Relaxed structures: Fm-3m KF(100) on P4/nmm Ba2OTe(001)

2 cells of KF(100) on 1 of Ba2OTe(001), with [010] along [100]; the film is strained by −4.5% and −4.5% in the plane and +1.7% along its normal. The learned potential PET-MAD placed the film on the substrate, for up to three pairs of terminations. DFT then relaxed up to 6 Å on each side of the interface, with the rest of the substrate held and the rest of the film rigid, and the same atoms of each slab alone.

The interface (8 Ba, 14 F, 14 K, 4 O and 4 Te atoms), relaxed in r2SCAN+rVV10:
44
Lattice="5.0417 0 0 0 5.0417 0 0 0 50.4" pbc="T T F"
Ba 0.003 2.524 7.18
Te 2.523 0.003 7.502
O 0.005 2.526 9.56
Ba 5.036 0 10.466
Ba 2.514 2.521 10.462
O 2.521 0 11.343
Te 0 2.521 13.428
Ba 2.521 0 13.782
Ba 0 2.521 17.096
Te 2.521 0 17.45
O 0 2.521 19.535
Ba 5.031 0.003 20.424
Ba 2.516 2.528 20.424
O 2.503 0.013 21.298
Te 5.024 2.534 23.5
Ba 2.5 0.018 23.734
F 2.355 0.191 26.475
K 4.871 0.26 26.933
K 2.294 2.717 26.945
F 4.813 2.785 27.372
K 2.317 0.241 29.72
F 4.838 0.26 29.735
F 2.299 2.761 29.738
K 4.82 2.78 29.853
F 2.304 0.249 32.465
K 4.825 0.249 32.465
K 2.304 2.77 32.465
F 4.825 2.77 32.465
K 2.304 0.249 35.148
F 4.825 0.249 35.148
F 2.304 2.77 35.148
K 4.825 2.77 35.148
F 2.304 0.249 37.83
K 4.825 0.249 37.83
K 2.304 2.77 37.83
F 4.825 2.77 37.83
K 2.312 0.256 40.518
F 4.833 0.257 40.522
F 2.312 2.778 40.522
K 4.833 2.777 40.518
F 2.303 0.249 43.187
K 4.824 0.249 43.209
K 2.303 2.77 43.209
F 4.824 2.77 43.187

The strained slab of Fm-3m KF(100) alone (14 F and 14 K atoms), relaxed in r2SCAN+rVV10:
28
Lattice="5.0417 0 0 0 5.0417 0 0 0 30.24" pbc="T T F"
F 2.285 0.267 7.073
K 4.806 0.271 7.051
K 2.282 2.789 7.056
F 4.802 2.791 7.079
K 2.287 0.268 9.758
F 4.806 0.272 9.753
F 2.283 2.789 9.756
K 4.804 2.793 9.763
F 2.288 0.268 12.445
K 4.809 0.268 12.445
K 2.288 2.788 12.445
F 4.809 2.788 12.445
K 2.288 0.268 15.127
F 4.809 0.268 15.127
F 2.288 2.788 15.127
K 4.809 2.788 15.127
F 2.288 0.268 17.81
K 4.809 0.268 17.81
K 2.288 2.788 17.81
F 4.809 2.788 17.81
K 2.296 0.274 20.498
F 4.817 0.275 20.502
F 2.296 2.796 20.502
K 4.817 2.795 20.498
F 2.286 0.267 23.167
K 4.808 0.267 23.189
K 2.287 2.788 23.189
F 4.807 2.788 23.167
